Relaxed structures from a DFT study of gaseous Ir(dmae); name: (2-dimethylaminoethoxo)iridium

They can include metastable forms and fragments. An ion may have rearranged or come apart. Learned potentials proposed many of the starting structures.

The neutral form of Ir(dmae) (4 C, 10 H, 1 Ir, 1 N and 1 O atoms, singlet), relaxed in ωB97X-D3(BJ):
17
pbc="F F F"
Ir -1.629 -0.263 1.443
O -0.495 1.137 2.158
C 0.439 1.544 1.198
C 0.904 0.324 0.415
N -0.308 -0.417 -0.081
C -0.834 0.237 -1.304
C 0.061 -1.81 -0.407
H 1.311 2.006 1.699
H 0.024 2.306 0.505
H 1.434 -0.355 1.095
H 1.558 0.568 -0.442
H -1.112 1.272 -1.077
H -1.729 -0.298 -1.642
H -0.064 0.218 -2.097
H 0.83 -1.823 -1.201
H -0.833 -2.344 -0.757
H 0.441 -2.302 0.496

The cation of Ir(dmae) (4 C, 10 H, 1 Ir, 1 N and 1 O atoms, charge +1, doublet), relaxed in ωB97X-D3(BJ):
17
pbc="F F F"
Ir -1.573 -0.278 1.475
O -0.59 1.153 2.059
C 0.467 1.556 1.172
C 0.926 0.335 0.4
N -0.295 -0.416 -0.08
C -0.864 0.235 -1.295
C 0.068 -1.822 -0.4
H 1.283 1.966 1.787
H 0.089 2.358 0.518
H 1.474 -0.343 1.068
H 1.564 0.584 -0.462
H -1.11 1.282 -1.081
H -1.778 -0.294 -1.596
H -0.127 0.184 -2.111
H 0.822 -1.833 -1.202
H -0.829 -2.355 -0.746
H 0.473 -2.31 0.495

The anion of Ir(dmae) (4 C, 10 H, 1 Ir, 1 N and 1 O atoms, charge -1, quartet), relaxed in ωB97X-D3(BJ):
17
pbc="F F F"
Ir -1.808 -0.315 1.668
O -0.56 1.294 2.089
C 0.432 1.553 1.168
C 0.889 0.288 0.433
N -0.248 -0.44 -0.134
C -0.832 0.244 -1.278
C 0.101 -1.81 -0.469
H 1.343 1.982 1.653
H 0.12 2.315 0.412
H 1.36 -0.381 1.171
H 1.641 0.526 -0.356
H -1.159 1.249 -0.983
H -1.721 -0.31 -1.612
H -0.108 0.325 -2.122
H 0.895 -1.858 -1.249
H -0.795 -2.336 -0.83
H 0.449 -2.327 0.437
